Relaxed crystal structures

WTe2 (P63/mmc), relaxed in r2SCAN:
{"group": "P6_3/mmc", "cell": {"a": 3.562, "c": 14.778}, "sites": [["W", "2c", "1/3", "2/3", 0.25], ["Te", "4f", "1/3", "2/3", 0.6286]]}

WTeSe (Pnnm), relaxed in r2SCAN:
{"group": "Pnnm", "cell": {"a": 14.462, "b": 5.925, "c": 3.434}, "sites": [["W", "4g", 0.25, 0.3596, 0], ["Se", "4g", 0.36, 0.6921, 0], ["Te", "4g", 0.1203, 0.6939, 0]]}

MoTeSe (Pnnm), relaxed in r2SCAN:
{"group": "Pnnm", "cell": {"a": 14.391, "b": 5.933, "c": 3.437}, "sites": [["Mo", "4g", 0.2499, 0.3596, 0], ["Se", "4g", 0.3601, 0.6921, 0], ["Te", "4g", 0.1201, 0.6938, 0]]}

W2TeSe3 (P63/mmc), relaxed in r2SCAN:
{"group": "P6_3/mmc", "cell": {"a": 6.747, "c": 14.14}, "sites": [["W", "2d", "1/3", "2/3", 0.75], ["W", "6h", 0.1623, 0.3246, 0.25], ["Te", "4f", "1/3", "2/3", 0.1201], ["Se", "12k", 0.8327, 0.6654, 0.1333]]}

W3Te2Se4 (Cm), relaxed in r2SCAN:
{"group": "Cm", "cell": {"a": 5.887, "b": 10.2, "c": 7.475, "beta": 106.58}, "sites": [["W", "2a", 0.34, 0, 0], ["W", "4b", 0.3159, 0.3253, 0.0006], ["Te", "2a", 0.0817, 0, 0.2503], ["Te", "2a", 0.8996, 0, 0.7504], ["Se", "4b", 0.0743, 0.3333, 0.2323], ["Se", "4b", 0.9067, 0.3331, 0.7684]]}

MnTaTe (F-43m), relaxed in r2SCAN:
{"group": "F-43m", "cell": {"a": 5.941}, "sites": [["Ta", "4a", 0, 0, 0], ["Te", "4b", 0.5, 0.5, 0.5], ["Mn", "4c", 0.25, 0.25, 0.25]]}

W3Te2Se4 (Cmcm), relaxed in r2SCAN:
{"group": "Cmcm", "cell": {"a": 10.197, "b": 5.886, "c": 14.236}, "sites": [["W", "4c", 0, 0.6714, 0.25], ["W", "8g", 0.3253, 0.6473, 0.25], ["Te", "8f", 0, 0.3216, 0.1242], ["Se", "16h", 0.3332, 0.3221, 0.1332]]}

W3Te2Se4 (C2/m), relaxed in r2SCAN:
{"group": "C2/m", "cell": {"a": 15.558, "b": 10.066, "c": 6.136, "beta": 111.57}, "sites": [["W", "4i", 0.246, 0, 0.3148], ["W", "8j", 0.2418, 0.3339, 0.3123], ["Se", "4i", 0.3809, 0, 0.7031], ["Se", "8j", 0.3781, 0.336, 0.7022], ["Se", "4i", 0.1618, 0, 0.8439], ["Te", "8j", 0.1406, 0.3294, 0.825]]}
